Relaxed surfaces of SiC (I4cm)

Miller indices refer to the conventional cell with roughly a = 6.0 Å, c = 5.0 Å. A slab's termination, or an adsorbate's site, needn't be the most stable one. Unless it was free, the lattice is the bulk crystal's, which may come from another functional.

A (110) slab (8 C and 8 Si atoms), relaxed in r2SCAN:
16
Lattice="4.9678 0 0 -2.3978 4.3508 0 0 0 20.6183" pbc="T T F"
C 3.477 1.682 6.921
Si -0.602 3.186 7.025
C 1.04 0.146 8.149
Si 4.208 0.464 8.117
Si 2.058 1.734 8.117
C 0.911 3.157 8.149
Si -0.572 3.237 9.421
C 3.442 1.622 9.484
C -0.241 3.798 11.134
Si 3.111 1.061 11.198
C -0.374 0.981 12.469
C 2.325 2.322 12.469
Si 0.525 2.639 12.502
Si -1.625 3.909 12.502
Si 3.081 1.011 13.593
C -0.206 3.857 13.698

A (110) slab with H added as an adsorbate (24 C, 1 H and 24 Si atoms, net moment 1 μB), relaxed in r2SCAN with the first 24 atoms held:
49
Lattice="-7.3656 4.3508 0 -0.1722 -8.7016 0 0 0 20.6183" pbc="T T F"
C -1.663 -7.02 5.671
C -4.061 -2.669 5.671
C -6.458 1.682 5.671
Si -0.774 -5.515 5.775
Si -3.172 -1.164 5.775
Si -5.569 3.186 5.775
Si -0.932 -8.238 6.867
Si -3.082 -6.968 6.867
C -4.229 -5.545 6.899
C -6.498 -4.205 6.899
C -1.53 -4.205 6.899
Si -3.33 -3.887 6.867
Si -5.48 -2.617 6.867
Si -0.512 -2.617 6.867
C -6.627 -1.194 6.899
C -1.659 -1.194 6.899
C -3.928 0.146 6.899
Si -5.727 0.464 6.867
C -1.698 -7.079 8.234
Si -0.744 -5.465 8.171
C -4.095 -2.728 8.234
Si -3.142 -1.114 8.171
C -6.493 1.622 8.234
Si -5.54 3.237 8.171
C -5.38 -4.903 9.882
C -0.411 -4.901 9.89
Si -4.427 -3.29 9.95
C -2.813 -0.558 9.882
Si -1.862 1.053 9.942
Si -6.819 1.07 9.951
C -0.558 -7.732 11.211
C -2.82 -6.396 11.211
Si -1.806 -4.808 11.218
C -2.951 -3.385 11.201
C -5.223 -2.044 11.201
C -0.252 -2.05 11.187
Si -7.022 -1.727 11.218
Si -2.046 -1.737 11.228
Si -4.216 -0.455 11.228
C -5.356 0.965 11.187
Si -4.449 2.608 11.22
Si -6.617 3.888 11.22
Si -1.9 0.989 12.346
C -5.35 -4.852 12.396
Si -4.445 -3.32 12.383
C -2.79 -0.519 12.421
Si -6.802 1.099 12.439
C -0.405 -4.892 12.501
H -0.615 -5.246 13.513

A (110) slab with H added as an adsorbate (24 C, 1 H and 24 Si atoms, net moment 1 μB), relaxed in r2SCAN with the first 24 atoms held:
49
Lattice="-7.3656 4.3508 0 -0.1722 -8.7016 0 0 0 20.6183" pbc="T T F"
C -1.663 -7.02 5.671
C -4.061 -2.669 5.671
C -6.458 1.682 5.671
Si -0.774 -5.515 5.775
Si -3.172 -1.164 5.775
Si -5.569 3.186 5.775
Si -0.932 -8.238 6.867
Si -3.082 -6.968 6.867
C -4.229 -5.545 6.899
C -6.498 -4.205 6.899
C -1.53 -4.205 6.899
Si -3.33 -3.887 6.867
Si -5.48 -2.617 6.867
Si -0.512 -2.617 6.867
C -6.627 -1.194 6.899
C -1.659 -1.194 6.899
C -3.928 0.146 6.899
Si -5.727 0.464 6.867
C -1.698 -7.079 8.234
Si -0.744 -5.465 8.171
C -4.095 -2.728 8.234
Si -3.142 -1.114 8.171
C -6.493 1.622 8.234
Si -5.54 3.237 8.171
C -5.374 -4.892 9.891
C -0.415 -4.906 9.886
C -2.811 -0.553 9.885
Si -6.829 1.054 9.944
Si -1.858 1.06 9.95
Si -4.418 -3.273 9.951
C -0.554 -7.731 11.192
C -2.822 -6.392 11.192
Si -1.828 -4.801 11.221
C -2.966 -3.381 11.202
C -5.213 -2.053 11.201
C -0.253 -2.048 11.192
Si -7.006 -1.742 11.22
Si -2.05 -1.746 11.219
Si -4.223 -0.462 11.218
C -5.356 0.966 11.192
Si -4.446 2.6 11.206
Si -6.626 3.888 11.205
C -5.359 -4.867 12.394
C -0.381 -4.848 12.389
Si -4.412 -3.263 12.447
C -2.768 -0.48 12.374
Si -6.843 1.033 12.381
Si -1.866 1.048 12.384
H -4.123 -2.773 13.813

A (110) slab (24 C and 24 Si atoms), relaxed in HSE06+D4 with the first 24 atoms held:
48
Lattice="-7.3656 4.3508 0 -0.1722 -8.7016 0 0 0 20.6183" pbc="T T F"
C -1.663 -7.02 5.671
C -4.061 -2.669 5.671
C -6.458 1.682 5.671
Si -0.774 -5.515 5.775
Si -3.172 -1.164 5.775
Si -5.569 3.186 5.775
Si -0.932 -8.238 6.867
Si -3.082 -6.968 6.867
C -4.229 -5.545 6.899
C -6.498 -4.205 6.899
C -1.53 -4.205 6.899
Si -3.33 -3.887 6.867
Si -5.48 -2.617 6.867
Si -0.512 -2.617 6.867
C -6.627 -1.194 6.899
C -1.659 -1.194 6.899
C -3.928 0.146 6.899
Si -5.727 0.464 6.867
C -1.698 -7.079 8.234
Si -0.744 -5.465 8.171
C -4.095 -2.728 8.234
Si -3.142 -1.114 8.171
C -6.493 1.622 8.234
Si -5.54 3.237 8.171
C -5.381 -4.904 9.872
C -0.413 -4.904 9.872
Si -4.428 -3.291 9.931
C -2.811 -0.554 9.872
Si -6.825 1.06 9.931
Si -1.858 1.06 9.931
C -0.549 -7.721 11.202
C -2.814 -6.383 11.202
Si -4.615 -6.06 11.232
Si -6.763 -4.791 11.232
Si -1.795 -4.791 11.232
C -2.947 -3.37 11.202
C -5.212 -2.032 11.202
C -0.244 -2.032 11.202
Si -7.013 -1.709 11.232
Si -2.045 -1.709 11.232
Si -4.193 -0.44 11.232
C -5.344 0.981 11.202
Si -4.463 -3.35 12.309
Si -6.861 1.001 12.309
Si -1.893 1.001 12.309
C -5.347 -4.846 12.434
C -0.379 -4.846 12.434
C -2.777 -0.495 12.434

A (110) slab with H added as an adsorbate (24 C, 1 H and 24 Si atoms, net moment 1 μB), relaxed in HSE06+D4 with the first 24 atoms held:
49
Lattice="-7.3656 4.3508 0 -0.1722 -8.7016 0 0 0 20.6183" pbc="T T F"
C -1.663 -7.02 5.671
C -4.061 -2.669 5.671
C -6.458 1.682 5.671
Si -0.774 -5.515 5.775
Si -3.172 -1.164 5.775
Si -5.569 3.186 5.775
Si -0.932 -8.238 6.867
Si -3.082 -6.968 6.867
C -4.229 -5.545 6.899
C -6.498 -4.205 6.899
C -1.53 -4.205 6.899
Si -3.33 -3.887 6.867
Si -5.48 -2.617 6.867
Si -0.512 -2.617 6.867
C -6.627 -1.194 6.899
C -1.659 -1.194 6.899
C -3.928 0.146 6.899
Si -5.727 0.464 6.867
C -1.698 -7.079 8.234
Si -0.744 -5.465 8.171
C -4.095 -2.728 8.234
Si -3.142 -1.114 8.171
C -6.493 1.622 8.234
Si -5.54 3.237 8.171
C -5.38 -4.903 9.87
C -0.41 -4.899 9.88
Si -4.428 -3.291 9.934
C -2.814 -0.56 9.869
Si -1.864 1.05 9.922
Si -6.818 1.072 9.939
C -0.56 -7.733 11.194
C -2.819 -6.399 11.194
Si -1.805 -4.807 11.197
C -2.952 -3.384 11.185
C -5.221 -2.044 11.185
C -0.251 -2.05 11.168
Si -7.021 -1.726 11.196
Si -2.045 -1.731 11.21
Si -4.211 -0.451 11.21
C -5.357 0.966 11.168
Si -4.449 2.611 11.199
Si -6.614 3.89 11.199
Si -4.448 -3.326 12.347
Si -1.909 0.973 12.299
C -5.346 -4.845 12.373
C -2.791 -0.52 12.414
Si -6.802 1.099 12.417
C -0.406 -4.893 12.477
H -0.61 -5.238 13.49
